Relaxed structures from a DFT study of HfCp(NMe2)3 adsorbed on bare Co(0001)

They can include metastable forms and reference structures, such as a clean host or a free molecule. Learned potentials proposed many of the starting structures, and made any amorphous part.

The free adsorbate (C11H23HfN3), relaxed in r2SCAN+rVV10:
38
C11H23HfN3
Hf 0.145 0.226 -0.156
C 1.268 2.52 -0.139
C 2.29 1.59 -0.455
C 1.987 1.018 -1.708
C 0.776 1.592 -2.168
C 0.339 2.529 -1.204
H 1.204 3.12 0.756
H 3.141 1.347 0.164
H 2.563 0.264 -2.222
H 0.28 1.354 -3.098
H -0.559 3.124 -1.257
C 0.218 -1.302 2.378
N 0.718 -0.071 1.781
C 1.551 0.631 2.729
H 1.04 -1.97 2.674
H -0.374 -1.092 3.282
H -0.42 -1.848 1.679
H 1.945 1.553 2.306
H 0.989 0.891 3.639
H 2.404 0.013 3.051
C -0.851 -2.437 -1.521
N 0.229 -1.651 -0.969
C 1.495 -2.339 -1.096
H -1.804 -1.922 -1.397
H -0.707 -2.641 -2.594
H -0.93 -3.416 -1.02
H 1.776 -2.509 -2.148
H 2.301 -1.77 -0.623
H 1.465 -3.324 -0.606
C -2.654 0.811 -1.194
N -1.865 0.517 -0.017
C -2.666 0.611 1.185
H -3.083 1.825 -1.161
H -2.051 0.734 -2.104
H -3.493 0.108 -1.302
H -2.06 0.403 2.067
H -3.502 -0.103 1.166
H -3.103 1.615 1.303

A slab (C11Co112H23HfN3, net moment 199.8 μB), relaxed in r2SCAN+rVV10 with the first 56 atoms held:
150
Lattice="13.0347 0 0 -6.5174 11.2884 0 0 0 30" pbc="T T F"
Co 3.724 0.537 5
Co 10.242 0.537 5
Co -0.466 1.344 5
Co 6.052 1.344 5
Co 1.862 2.15 5
Co 8.38 2.15 5
Co 4.19 2.957 5
Co 10.707 2.957 5
Co 0 3.763 5
Co 6.517 3.763 5
Co 2.328 4.569 5
Co 8.845 4.569 5
Co -1.862 5.375 5
Co 4.655 5.375 5
Co 0.466 6.182 5
Co 6.983 6.182 5
Co -3.724 6.988 5
Co 2.793 6.988 5
Co -1.397 7.794 5
Co 5.121 7.794 5
Co 0.931 8.601 5
Co 7.448 8.601 5
Co -3.259 9.407 5
Co 3.259 9.407 5
Co -0.931 10.213 5
Co 5.586 10.213 5
Co -5.121 11.02 5
Co 1.397 11.02 5
Co 5.121 0.269 7.001
Co 11.638 0.269 7.001
Co 0.931 1.075 7.001
Co 7.448 1.075 7.001
Co 3.259 1.881 7.001
Co 9.776 1.881 7.001
Co -0.931 2.688 7.001
Co 5.586 2.688 7.001
Co 1.397 3.494 7.001
Co 7.914 3.494 7.001
Co 3.724 4.3 7.001
Co 10.242 4.3 7.001
Co -0.466 5.107 7.001
Co 6.052 5.107 7.001
Co 1.862 5.913 7.001
Co 8.38 5.913 7.001
Co -2.328 6.719 7.001
Co 4.19 6.719 7.001
Co 0 7.526 7.001
Co 6.517 7.526 7.001
Co -4.19 8.332 7.001
Co 2.328 8.332 7.001
Co -1.862 9.138 7.001
Co 4.655 9.138 7.001
Co 0.466 9.945 7.001
Co 6.983 9.945 7.001
Co -3.724 10.751 7.001
Co 2.793 10.751 7.001
Co 3.724 0.534 9.036
Co 10.25 0.542 9.045
Co -0.465 1.362 9.05
Co 1.87 2.151 9.046
Co 6.525 3.77 9.046
Co 8.845 4.586 9.035
Co -1.861 5.384 9.044
Co 2.804 6.997 9.045
Co -1.378 7.799 9.049
Co 3.279 9.413 9.034
Co -0.927 10.22 9.045
Co 6.06 1.349 9.055
Co 8.383 2.156 9.055
Co 4.197 2.955 9.055
Co 10.708 2.965 9.052
Co 0.007 3.771 9.052
Co 2.332 4.574 9.053
Co 4.653 5.37 9.05
Co 0.474 6.188 9.051
Co 6.972 6.218 9.097
Co -3.726 7.029 9.096
Co 5.161 7.786 9.098
Co 0.943 8.611 9.052
Co -3.271 9.384 9.095
Co 5.629 10.22 9.098
Co -5.141 11.003 9.096
Co 1.404 11.029 9.054
Co 7.452 8.607 9.271
Co 8.377 5.92 10.943
Co 4.67 9.139 10.94
Co -3.726 10.752 10.945
Co 5.123 0.28 10.963
Co 11.612 0.307 10.96
Co 0.935 1.123 10.957
Co 7.452 1.079 10.99
Co 3.269 1.878 10.968
Co 9.763 1.892 10.974
Co -0.937 2.714 10.974
Co 5.591 2.674 10.978
Co 1.404 3.508 10.976
Co 7.922 3.497 10.965
Co 3.713 4.282 10.974
Co 10.236 4.296 10.962
Co -0.453 5.101 10.972
Co 6.04 5.066 10.957
Co 1.854 5.914 10.973
Co -2.286 6.699 10.956
Co 4.154 6.699 10.96
Co 0.03 7.527 10.972
Co 2.332 8.347 10.961
Co -1.814 9.152 10.956
Co 0.483 9.959 10.975
Co 2.791 10.749 10.96
Co 6.48 7.47 11.315
Co -4.117 8.323 11.296
Co 6.97 10.016 11.312
H 11.56 0.506 13.069
H 4.032 6.52 13.07
H -2.055 6.695 13.08
H -1.604 9.067 13.108
H 0.787 1.306 13.194
H 5.851 4.934 13.17
N -3.536 8.204 13.34
N 6.074 7.04 13.375
N 6.744 10.551 13.373
H 9.365 6.084 13.479
H 4.3 8.214 13.522
H 4.659 10.114 13.483
H -2.885 10.222 13.508
H 2.114 0.22 13.62
H 7.481 5.456 13.616
C -2.97 6.895 13.677
C 4.654 7.199 13.693
C -2.533 9.209 13.699
C 5.361 10.923 13.68
C 1.052 0.404 13.779
C 6.424 5.671 13.767
Hf 7.458 8.595 13.873
H -2.651 6.843 14.726
H 4.438 6.911 14.73
H 5.25 11.251 14.722
H 0.881 0.656 14.836
H 6.161 5.485 14.818
H -2.231 9.128 14.752
C -4.323 8.316 16.148
C -4.862 9.616 16.137
H -4.298 10.536 16.138
H 7.756 6.315 16.173
C 7.654 7.389 16.153
H -3.275 8.071 16.167
C 6.442 8.123 16.189
C 6.762 9.492 16.183
H 6.055 10.303 16.241
H 5.449 7.708 16.253

A slab (C11Co112H23HfN3, net moment 199.9 μB), relaxed in r2SCAN+rVV10 with the first 56 atoms held:
150
Lattice="13.0347 0 0 -6.5174 11.2884 0 0 0 30" pbc="T T F"
Co 3.724 0.537 5
Co 10.242 0.537 5
Co -0.466 1.344 5
Co 6.052 1.344 5
Co 1.862 2.15 5
Co 8.38 2.15 5
Co 4.19 2.957 5
Co 10.707 2.957 5
Co 0 3.763 5
Co 6.517 3.763 5
Co 2.328 4.569 5
Co 8.845 4.569 5
Co -1.862 5.375 5
Co 4.655 5.375 5
Co 0.466 6.182 5
Co 6.983 6.182 5
Co -3.724 6.988 5
Co 2.793 6.988 5
Co -1.397 7.794 5
Co 5.121 7.794 5
Co 0.931 8.601 5
Co 7.448 8.601 5
Co -3.259 9.407 5
Co 3.259 9.407 5
Co -0.931 10.213 5
Co 5.586 10.213 5
Co -5.121 11.02 5
Co 1.397 11.02 5
Co 5.121 0.269 7.001
Co 11.638 0.269 7.001
Co 0.931 1.075 7.001
Co 7.448 1.075 7.001
Co 3.259 1.881 7.001
Co 9.776 1.881 7.001
Co -0.931 2.688 7.001
Co 5.586 2.688 7.001
Co 1.397 3.494 7.001
Co 7.914 3.494 7.001
Co 3.724 4.3 7.001
Co 10.242 4.3 7.001
Co -0.466 5.107 7.001
Co 6.052 5.107 7.001
Co 1.862 5.913 7.001
Co 8.38 5.913 7.001
Co -2.328 6.719 7.001
Co 4.19 6.719 7.001
Co 0 7.526 7.001
Co 6.517 7.526 7.001
Co -4.19 8.332 7.001
Co 2.328 8.332 7.001
Co -1.862 9.138 7.001
Co 4.655 9.138 7.001
Co 0.466 9.945 7.001
Co 6.983 9.945 7.001
Co -3.724 10.751 7.001
Co 2.793 10.751 7.001
Co -0.467 1.345 9.03
Co -3.718 7.003 9.033
Co 2.81 6.987 9.035
Co 10.245 0.547 9.053
Co 3.724 0.551 9.054
Co 6.059 1.35 9.06
Co 8.384 2.149 9.052
Co 1.857 2.183 9.099
Co 4.206 2.964 9.05
Co 10.697 2.999 9.094
Co 0.037 3.764 9.057
Co 6.534 3.771 9.057
Co 2.315 4.547 9.09
Co 8.879 4.574 9.098
Co -1.871 5.361 9.054
Co 4.663 5.376 9.058
Co 0.463 6.212 9.053
Co 6.993 6.185 9.054
Co -1.356 7.797 9.089
Co 5.133 7.798 9.063
Co 0.924 8.584 9.092
Co 7.452 8.609 9.062
Co -3.248 9.414 9.057
Co 3.264 9.41 9.052
Co -0.93 10.225 9.051
Co 5.592 10.212 9.059
Co -5.114 11.03 9.052
Co 1.401 11.017 9.053
Co -0.913 2.671 10.927
Co 1.881 5.929 10.937
Co -2.351 6.713 10.934
Co 5.123 0.277 10.979
Co 11.646 0.263 10.962
Co 0.938 1.081 10.967
Co 7.449 1.077 10.979
Co 3.249 1.894 10.97
Co 9.769 1.875 10.974
Co 5.591 2.691 10.982
Co 7.932 3.506 10.974
Co 3.738 4.298 10.976
Co -0.46 5.1 10.963
Co 6.068 5.109 10.986
Co 8.384 5.909 10.973
Co 4.196 6.72 10.976
Co 6.519 7.527 10.99
Co -4.191 8.332 10.973
Co 2.329 8.333 10.965
Co 4.661 9.139 10.987
Co -1.86 9.152 10.975
Co 0.47 9.934 10.964
Co 6.989 9.944 10.987
Co 2.794 10.743 10.977
Co -3.725 10.762 10.98
Co -0.026 7.425 11.242
Co 1.332 3.582 11.321
Co 10.345 4.334 11.312
H 9.711 2.195 13.179
H -1.397 9.052 13.179
H 11.477 2.201 13.337
N -0.202 7.295 13.332
H 2.153 1.787 13.424
N 1.282 3.717 13.412
H 3.402 3.839 13.39
N 10.571 4.13 13.384
H -2.311 7.553 13.429
H 1.034 9.017 13.419
H 0.395 1.782 13.544
H 8.461 4.226 13.539
H 1.905 7.489 13.505
C 10.563 2.691 13.684
Hf -0.466 5.092 13.73
H 2.588 5.382 13.657
C -1.39 8.078 13.705
H 9.278 5.765 13.802
C 0.994 7.999 13.83
C 1.294 2.313 13.863
C 2.541 4.314 13.887
C 9.349 4.692 13.985
H 10.437 2.483 14.753
H -1.432 8.309 14.776
H 1.016 8.086 14.921
H 1.392 2.224 14.951
H 2.669 4.17 14.968
H 9.314 4.504 15.066
C -1.601 5.697 16.029
H -2.594 6.116 16.033
C 0.14 4.222 16.105
C -1.26 4.323 16.083
C 0.677 5.531 16.062
H 1.72 5.803 16.098
C -0.405 6.426 16.062
H -0.33 7.497 16.103
H 0.701 3.31 16.205
H -1.95 3.501 16.163

The free adsorbate (C11H23HfN3), relaxed in r2SCAN+rVV10:
38
C11H23HfN3
Hf 0.043 -0.018 0.309
C 1.397 -0.207 2.45
C 0.772 1.058 2.511
C -0.626 0.853 2.618
C -0.865 -0.537 2.614
C 0.386 -1.194 2.503
H 2.456 -0.387 2.353
H 1.278 2.011 2.48
H -1.379 1.625 2.673
H -1.829 -1.02 2.67
H 0.534 -2.264 2.469
C -0.986 1.808 -1.806
N -0.503 1.806 -0.431
C -0.555 3.147 0.105
H -2.022 2.173 -1.867
H -0.373 2.463 -2.442
H -0.96 0.803 -2.233
H -0.206 3.175 1.136
H 0.072 3.836 -0.48
H -1.579 3.551 0.081
C -1.074 -2.41 -1.42
N -1.316 -1.283 -0.548
C -2.724 -1.152 -0.238
H -0.014 -2.483 -1.665
H -1.388 -3.361 -0.963
H -1.632 -2.312 -2.365
H -3.118 -2.029 0.302
H -2.909 -0.269 0.38
H -3.325 -1.038 -1.153
C 2.504 -1.683 -0.435
N 1.731 -0.495 -0.727
C 2.379 0.307 -1.743
H 3.513 -1.439 -0.066
H 2.012 -2.3 0.322
H 2.63 -2.31 -1.33
H 3.388 0.618 -1.431
H 1.799 1.207 -1.95
H 2.491 -0.252 -2.684

A slab (C11Co112H23HfN3, net moment 185.7 μB), relaxed in rev-vdW-DF2 with the first 56 atoms held:
150
Lattice="13.0856 0 0 -6.5428 11.3324 0 0 0 30.117" pbc="T T F"
Co 3.738 0.539 5.019
Co 10.282 0.539 5.019
Co -0.468 1.349 5.019
Co 6.076 1.349 5.019
Co 1.869 2.158 5.019
Co 8.413 2.158 5.019
Co 4.206 2.969 5.019
Co 10.749 2.969 5.019
Co 0 3.778 5.019
Co 6.542 3.778 5.019
Co 2.337 4.587 5.019
Co 8.879 4.587 5.019
Co -1.869 5.396 5.019
Co 4.673 5.396 5.019
Co 0.468 6.206 5.019
Co 7.01 6.206 5.019
Co -3.739 7.015 5.019
Co 2.804 7.015 5.019
Co -1.402 7.824 5.019
Co 5.141 7.824 5.019
Co 0.935 8.634 5.019
Co 7.477 8.634 5.019
Co -3.272 9.444 5.019
Co 3.272 9.444 5.019
Co -0.935 10.253 5.019
Co 5.608 10.253 5.019
Co -5.141 11.063 5.019
Co 1.402 11.063 5.019
Co 5.141 0.27 7.028
Co 11.683 0.27 7.028
Co 0.935 1.079 7.028
Co 7.477 1.079 7.028
Co 3.272 1.888 7.028
Co 9.814 1.888 7.028
Co -0.935 2.698 7.028
Co 5.608 2.698 7.028
Co 1.402 3.508 7.028
Co 7.945 3.508 7.028
Co 3.738 4.317 7.028
Co 10.282 4.317 7.028
Co -0.468 5.127 7.028
Co 6.076 5.127 7.028
Co 1.869 5.936 7.028
Co 8.413 5.936 7.028
Co -2.337 6.745 7.028
Co 4.206 6.745 7.028
Co 0 7.555 7.028
Co 6.542 7.555 7.028
Co -4.206 8.364 7.028
Co 2.337 8.364 7.028
Co -1.869 9.174 7.028
Co 4.673 9.174 7.028
Co 0.468 9.984 7.028
Co 7.01 9.984 7.028
Co -3.739 10.793 7.028
Co 2.804 10.793 7.028
Co 3.284 9.445 9.049
Co 3.74 0.534 9.052
Co 10.288 0.537 9.058
Co -0.463 1.353 9.061
Co 6.082 1.351 9.068
Co 1.878 2.156 9.057
Co 8.418 2.158 9.068
Co 4.214 2.965 9.065
Co 10.751 2.968 9.065
Co 0.005 3.779 9.065
Co 6.551 3.779 9.058
Co 2.341 4.586 9.065
Co 8.882 4.593 9.051
Co -1.868 5.396 9.057
Co 4.676 5.394 9.06
Co 0.474 6.207 9.064
Co 7.006 6.241 9.102
Co -3.747 7.048 9.102
Co 2.811 7.019 9.056
Co -1.394 7.825 9.06
Co 5.182 7.819 9.103
Co 0.941 8.639 9.063
Co -3.291 9.419 9.101
Co 5.649 10.246 9.103
Co -0.933 10.255 9.057
Co -5.157 11.035 9.103
Co 1.406 11.065 9.067
Co 7.482 8.635 9.282
Co 5.147 0.283 10.993
Co 11.657 0.302 10.983
Co 0.945 1.125 10.981
Co 7.482 1.081 11.018
Co 3.287 1.89 10.998
Co 9.805 1.895 11.008
Co -0.937 2.717 11.002
Co 5.615 2.686 11.009
Co 1.411 3.521 11.008
Co 7.956 3.503 10.998
Co 3.732 4.301 11.001
Co 10.281 4.305 10.994
Co -0.453 5.117 11.007
Co 6.07 5.084 10.98
Co 1.86 5.934 11.005
Co 8.417 5.929 10.975
Co -2.297 6.717 10.98
Co 4.168 6.73 10.981
Co 0.025 7.554 11
Co 2.333 8.378 10.991
Co -1.824 9.188 10.979
Co 4.675 9.177 10.97
Co 0.482 9.995 11.006
Co -3.733 10.8 10.974
Co 2.799 10.791 10.993
Co 6.502 7.495 11.312
Co -4.131 8.348 11.303
Co 6.993 10.054 11.319
H 4.027 6.55 13.039
H 11.603 0.513 13.073
H -2.064 6.708 13.095
H -1.604 9.11 13.069
H 0.82 1.319 13.164
H 5.857 4.942 13.162
N -3.543 8.239 13.337
N 6.085 7.061 13.355
N 6.781 10.604 13.372
H 9.393 6.113 13.522
H 4.313 8.258 13.494
H 4.69 10.16 13.543
H -2.894 10.271 13.498
H 2.146 0.216 13.615
H 7.5 5.472 13.605
C -2.981 6.93 13.699
C 4.66 7.232 13.668
C -2.533 9.251 13.68
C 5.399 10.982 13.702
C 1.077 0.414 13.766
C 6.435 5.69 13.759
Hf 7.483 8.625 13.852
H 11.86 0.006 14.747
H 4.432 6.942 14.711
H -2.205 9.166 14.733
H 0.899 0.688 14.825
H 6.172 5.509 14.82
H -2.653 6.903 14.756
H 7.991 6.321 16.117
C 7.781 7.388 16.12
C -4.344 8.424 16.144
H 5.547 7.473 16.223
C 6.498 7.994 16.167
H -3.268 8.288 16.173
C 6.671 9.394 16.186
C -5.017 9.664 16.16
H -4.546 10.642 16.2
H 5.874 10.128 16.26

A slab (C11Co112H23HfN3, net moment 188.7 μB), relaxed in vdW-DF2 with the first 56 atoms held:
150
Lattice="13.4975 0 0 -6.7487 11.6892 0 0 0 31.065" pbc="T T F"
Co 3.856 0.556 5.177
Co 10.606 0.556 5.177
Co -0.483 1.392 5.177
Co 6.267 1.392 5.177
Co 1.928 2.226 5.177
Co 8.678 2.226 5.177
Co 4.339 3.062 5.177
Co 11.087 3.062 5.177
Co 0 3.897 5.177
Co 6.748 3.897 5.177
Co 2.411 4.731 5.177
Co 9.159 4.731 5.177
Co -1.928 5.566 5.177
Co 4.82 5.566 5.177
Co 0.482 6.402 5.177
Co 7.231 6.402 5.177
Co -3.856 7.236 5.177
Co 2.892 7.236 5.177
Co -1.447 8.071 5.177
Co 5.303 8.071 5.177
Co 0.964 8.906 5.177
Co 7.712 8.906 5.177
Co -3.375 9.741 5.177
Co 3.375 9.741 5.177
Co -0.964 10.576 5.177
Co 5.784 10.576 5.177
Co -5.303 11.411 5.177
Co 1.447 11.411 5.177
Co 5.303 0.279 7.249
Co 12.051 0.279 7.249
Co 0.964 1.113 7.249
Co 7.712 1.113 7.249
Co 3.375 1.948 7.249
Co 10.123 1.948 7.249
Co -0.964 2.783 7.249
Co 5.784 2.783 7.249
Co 1.447 3.618 7.249
Co 8.195 3.618 7.249
Co 3.856 4.453 7.249
Co 10.606 4.453 7.249
Co -0.483 5.288 7.249
Co 6.267 5.288 7.249
Co 1.928 6.123 7.249
Co 8.677 6.123 7.249
Co -2.411 6.957 7.249
Co 4.339 6.957 7.249
Co 0 7.793 7.249
Co 6.748 7.793 7.249
Co -4.339 8.628 7.249
Co 2.411 8.628 7.249
Co -1.928 9.462 7.249
Co 4.82 9.462 7.249
Co 0.483 10.298 7.249
Co 7.231 10.298 7.249
Co -3.856 11.133 7.249
Co 2.892 11.133 7.249
Co 3.867 0.56 9.362
Co 10.616 0.557 9.367
Co -0.473 1.393 9.367
Co 6.277 1.394 9.365
Co 1.938 2.229 9.365
Co 8.687 2.227 9.365
Co 4.348 3.063 9.365
Co 11.098 3.062 9.365
Co 0.01 3.897 9.366
Co 6.758 3.899 9.367
Co 2.42 4.733 9.366
Co 9.17 4.73 9.362
Co -1.917 5.566 9.366
Co 4.831 5.566 9.367
Co 0.492 6.402 9.366
Co 7.24 6.402 9.364
Co -3.845 7.236 9.361
Co 2.901 7.237 9.365
Co -1.436 8.073 9.367
Co 5.311 8.071 9.361
Co 0.973 8.907 9.365
Co 7.723 8.907 9.361
Co -3.364 9.742 9.363
Co 3.382 9.742 9.362
Co -0.955 10.576 9.366
Co 5.795 10.578 9.364
Co -5.293 11.414 9.362
Co 1.455 11.412 9.365
Co 5.313 0.284 11.362
Co 12.061 0.279 11.37
Co 0.975 1.12 11.364
Co 7.722 1.115 11.366
Co 10.132 1.95 11.365
Co 3.385 1.952 11.365
Co -0.955 2.787 11.365
Co 5.794 2.785 11.365
Co 1.455 3.621 11.367
Co 8.206 3.617 11.362
Co 3.863 4.454 11.365
Co 10.615 4.453 11.365
Co -0.473 5.289 11.367
Co 6.276 5.292 11.37
Co 1.936 6.125 11.367
Co 8.691 6.123 11.353
Co -2.398 6.956 11.364
Co 4.342 6.96 11.363
Co 0.01 7.794 11.366
Co 6.756 7.801 11.356
Co -4.333 8.625 11.355
Co 2.417 8.63 11.365
Co -1.921 9.464 11.368
Co 4.825 9.461 11.352
Co 0.49 10.3 11.365
Co 7.246 10.298 11.357
Co -3.848 11.14 11.353
Co 2.897 11.134 11.361
H 6.499 5.858 13.902
H -2.586 9.388 13.94
H 5.614 11.477 13.91
H -3.731 10.591 14.547
H 8.085 6.231 14.59
H 5.131 9.905 14.559
H 0.911 0.88 14.738
H 4.502 7.122 14.681
C 7.026 6.136 14.834
H -2.664 7.072 14.816
C -3.114 9.741 14.844
C 5.576 10.864 14.829
N 6.494 7.387 15.382
N -3.931 8.67 15.424
N 6.916 10.688 15.396
H 6.897 5.292 15.532
H -2.339 10.094 15.545
H 4.897 11.385 15.526
C 5.048 7.269 15.627
C 0.783 0.309 15.67
C -3.097 7.497 15.734
H 1.77 0.194 16.123
H 4.651 8.171 16.099
H -3.685 6.711 16.215
Hf 7.651 8.914 16.213
H 0.164 0.917 16.349
H 4.813 6.413 16.28
H -2.263 7.756 16.406
H 8.479 6.765 18.543
H 5.875 7.44 18.534
C 8.087 7.771 18.536
C 6.706 8.129 18.535
C 6.617 9.546 18.542
H 5.708 10.129 18.547
C -4.647 8.972 18.557
H -3.57 9.038 18.569
C -5.552 10.069 18.552
H -5.283 11.114 18.575

The free adsorbate (C11H23HfN3), relaxed in rev-vdW-DF2:
38
C11H23HfN3
Hf 0.157 0.231 -0.156
C 1.277 2.544 -0.196
C 2.307 1.598 -0.452
C 2.032 0.979 -1.696
C 0.831 1.542 -2.21
C 0.37 2.513 -1.285
H 1.195 3.187 0.678
H 3.151 1.378 0.198
H 2.628 0.206 -2.175
H 0.354 1.27 -3.15
H -0.529 3.117 -1.383
C 0.392 -1.397 2.389
N 0.721 -0.105 1.792
C 1.426 0.714 2.759
H 1.304 -1.925 2.734
H -0.265 -1.274 3.273
H -0.125 -2.044 1.667
H 1.696 1.691 2.341
H 0.806 0.895 3.661
H 2.357 0.22 3.108
C -0.913 -2.415 -1.514
N 0.19 -1.662 -0.95
C 1.441 -2.386 -1.076
H -1.858 -1.87 -1.388
H -0.769 -2.616 -2.597
H -1.021 -3.403 -1.019
H 1.719 -2.567 -2.136
H 2.269 -1.836 -0.6
H 1.383 -3.378 -0.582
C -2.667 0.961 -1.18
N -1.861 0.563 -0.042
C -2.659 0.524 1.172
H -3.109 1.971 -1.045
H -2.074 0.974 -2.107
H -3.51 0.259 -1.342
H -2.043 0.231 2.033
H -3.495 -0.2 1.082
H -3.11 1.512 1.395

The free adsorbate (C11H23HfN3), relaxed in vdW-DF2:
38
C11H23HfN3
Hf 0.17 0.222 -0.146
C 1.335 2.595 -0.257
C 2.373 1.639 -0.449
C 2.14 0.981 -1.688
C 0.958 1.535 -2.265
C 0.465 2.534 -1.382
H 1.234 3.267 0.582
H 3.192 1.446 0.228
H 2.755 0.212 -2.127
H 0.524 1.25 -3.212
H -0.414 3.141 -1.533
C 0.612 -1.524 2.43
N 0.693 -0.177 1.832
C 1.188 0.781 2.834
H 1.594 -1.855 2.801
H -0.078 -1.534 3.287
H 0.258 -2.249 1.698
H 1.248 1.788 2.422
H 0.521 0.818 3.709
H 2.188 0.501 3.2
C -1.012 -2.452 -1.436
N 0.153 -1.69 -0.962
C 1.396 -2.444 -1.194
H -1.931 -1.897 -1.249
H -0.946 -2.664 -2.515
H -1.087 -3.423 -0.922
H 1.571 -2.631 -2.265
H 2.26 -1.905 -0.799
H 1.362 -3.423 -0.692
C -2.681 1.061 -1.17
N -1.87 0.605 -0.03
C -2.696 0.508 1.185
H -3.11 2.06 -0.993
H -2.085 1.106 -2.084
H -3.52 0.374 -1.357
H -2.093 0.175 2.029
H -3.522 -0.207 1.046
H -3.147 1.478 1.444

A slab (Co112, net moment 188.8 μB), relaxed in vdW-DF2 with the first 56 atoms held:
112
Lattice="13.4975 0 0 -6.7487 11.6892 0 0 0 31.065" pbc="T T F"
Co 3.856 0.556 5.177
Co 10.606 0.556 5.177
Co -0.483 1.392 5.177
Co 6.267 1.392 5.177
Co 1.928 2.226 5.177
Co 8.678 2.226 5.177
Co 4.339 3.062 5.177
Co 11.087 3.062 5.177
Co 0 3.897 5.177
Co 6.748 3.897 5.177
Co 2.411 4.731 5.177
Co 9.159 4.731 5.177
Co -1.928 5.566 5.177
Co 4.82 5.566 5.177
Co 0.482 6.402 5.177
Co 7.231 6.402 5.177
Co -3.856 7.236 5.177
Co 2.892 7.236 5.177
Co -1.447 8.071 5.177
Co 5.303 8.071 5.177
Co 0.964 8.906 5.177
Co 7.712 8.906 5.177
Co -3.375 9.741 5.177
Co 3.375 9.741 5.177
Co -0.964 10.576 5.177
Co 5.784 10.576 5.177
Co -5.303 11.411 5.177
Co 1.447 11.411 5.177
Co 5.303 0.279 7.249
Co 12.051 0.279 7.249
Co 0.964 1.113 7.249
Co 7.712 1.113 7.249
Co 3.375 1.948 7.249
Co 10.123 1.948 7.249
Co -0.964 2.783 7.249
Co 5.784 2.783 7.249
Co 1.447 3.618 7.249
Co 8.195 3.618 7.249
Co 3.856 4.453 7.249
Co 10.606 4.453 7.249
Co -0.483 5.288 7.249
Co 6.267 5.288 7.249
Co 1.928 6.123 7.249
Co 8.677 6.123 7.249
Co -2.411 6.957 7.249
Co 4.339 6.957 7.249
Co 0 7.793 7.249
Co 6.748 7.793 7.249
Co -4.339 8.628 7.249
Co 2.411 8.628 7.249
Co -1.928 9.462 7.249
Co 4.82 9.462 7.249
Co 0.483 10.298 7.249
Co 7.231 10.298 7.249
Co -3.856 11.133 7.249
Co 2.892 11.133 7.249
Co 3.867 0.558 9.365
Co 10.615 0.557 9.365
Co -0.472 1.393 9.365
Co 6.277 1.393 9.365
Co 1.938 2.228 9.365
Co 8.687 2.227 9.365
Co 4.349 3.063 9.365
Co 11.097 3.062 9.365
Co 0.01 3.897 9.365
Co 6.759 3.898 9.365
Co 2.42 4.732 9.365
Co 9.169 4.732 9.365
Co -1.918 5.567 9.365
Co 4.831 5.567 9.365
Co 0.492 6.402 9.365
Co 7.241 6.402 9.365
Co -3.846 7.237 9.365
Co 2.902 7.237 9.365
Co -1.436 8.072 9.365
Co 5.312 8.072 9.365
Co 0.974 8.907 9.365
Co 7.723 8.907 9.364
Co -3.364 9.742 9.365
Co 3.384 9.742 9.365
Co -0.954 10.577 9.365
Co 5.795 10.577 9.365
Co -5.293 11.412 9.365
Co 1.456 11.412 9.365
Co 5.311 0.28 11.364
Co 12.06 0.28 11.364
Co 0.973 1.115 11.364
Co 7.722 1.115 11.364
Co 10.132 1.95 11.364
Co 3.383 1.95 11.364
Co -0.955 2.785 11.364
Co 5.794 2.786 11.364
Co 1.455 3.62 11.364
Co 8.204 3.62 11.364
Co 3.865 4.455 11.364
Co 10.614 4.455 11.364
Co -0.473 5.29 11.364
Co 6.276 5.29 11.364
Co 1.937 6.125 11.364
Co 8.686 6.125 11.364
Co -2.402 6.96 11.364
Co 4.347 6.96 11.364
Co 0.008 7.795 11.364
Co 6.758 7.795 11.364
Co -4.33 8.63 11.364
Co 2.419 8.63 11.364
Co -1.92 9.465 11.364
Co 4.829 9.465 11.364
Co 0.49 10.3 11.364
Co 7.24 10.3 11.364
Co -3.848 11.134 11.364
Co 2.901 11.134 11.364
